Relaxed structures: In0.1875Ga0.8125As0.1875P0.8125/GaAs0.8125P0.1875 on GaAs(001)

Each layer is strained to the substrate's lattice, and an alloy is one quasirandom cell.

A superlattice of the two layers (As24Ga43In5P24), relaxed in r2SCAN:
96
Lattice="7.9917 0 0 0 7.9917 0 0 0 33.123" pbc="T T T"
Ga 3.98 4.028 0.631
In 0.017 0.019 0.704
Ga 0.023 3.974 0.694
Ga 3.98 7.954 0.674
P 5.965 3.914 1.935
P 2.037 4.004 2.023
P 5.883 0.083 2.056
P 2.107 7.971 2.122
Ga 2.088 2.013 3.37
Ga 5.894 2.036 3.374
Ga 2.041 5.965 3.417
In 5.97 5.956 3.426
As 0.002 2.077 4.668
P 3.984 2.004 4.806
P 0.112 5.905 4.774
P 3.9 5.991 4.866
Ga 3.935 3.995 6.125
Ga 3.972 0 6.175
Ga 0.069 4.009 6.156
In 0.013 7.976 6.205
P 2.028 3.991 7.514
As 5.97 4.006 7.481
P 2.104 7.986 7.62
P 5.881 7.976 7.593
Ga 2.076 2.023 8.847
Ga 5.905 1.985 8.876
Ga 2.039 5.957 8.894
Ga 5.947 5.998 8.92
As 0.013 2.076 10.138
P 0.004 5.907 10.166
P 3.97 2.011 10.265
P 3.986 5.982 10.285
Ga 3.965 0.008 11.591
Ga 0.016 4.018 11.595
Ga 3.982 3.991 11.601
In 0.028 7.965 11.625
P 5.991 3.923 12.878
P 5.881 0.085 12.954
P 2.005 4.012 12.96
P 2.107 7.98 13.056
Ga 2.054 2.022 14.303
Ga 5.935 2.022 14.287
In 5.97 5.979 14.347
Ga 2.035 5.975 14.353
P 3.996 2.028 15.678
As 7.989 2.003 15.659
P 0.101 5.999 15.724
P 3.903 5.977 15.783
Ga 3.975 0.027 17.013
Ga 0.023 7.958 17.049
Ga 0.023 4.039 17.052
Ga 3.978 3.98 17.052
As 5.993 4.013 18.436
As 5.984 7.98 18.421
As 2.01 0.01 18.466
As 2.003 3.992 18.479
Ga 6.001 1.998 19.82
Ga 1.993 1.998 19.868
Ga 2.049 5.999 19.879
Ga 5.945 5.999 19.867
As 4.008 2 21.233
P 4 5.997 21.237
As 7.989 5.998 21.241
As 7.982 1.997 21.259
Ga 4.001 4.043 22.595
Ga 4.001 7.949 22.595
Ga 7.989 4.003 22.659
Ga 7.989 7.987 22.659
As 2.022 4.004 24.033
As 5.971 4.005 24.039
As 2.021 7.986 24.029
As 5.972 7.984 24.035
Ga 2.052 1.996 25.436
Ga 5.941 1.996 25.438
Ga 2.045 5.998 25.447
Ga 5.947 5.997 25.449
As 0 1.997 26.809
P 3.996 1.991 26.798
P 3.997 6.002 26.795
As 7.99 5.996 26.805
Ga 3.998 3.999 28.093
Ga 3.998 7.989 28.13
Ga 7.989 4.005 28.214
Ga 7.989 7.983 28.218
As 2.044 4.013 29.548
As 5.947 4.004 29.561
As 2.022 7.974 29.58
As 5.968 7.982 29.594
Ga 2.03 2.011 30.931
Ga 5.957 2.012 30.971
Ga 2.067 5.979 31.01
Ga 5.922 5.977 31.011
As 0.019 2.087 32.29
As -0.001 5.903 32.335
As 3.971 1.987 32.395
P 3.994 5.999 32.414
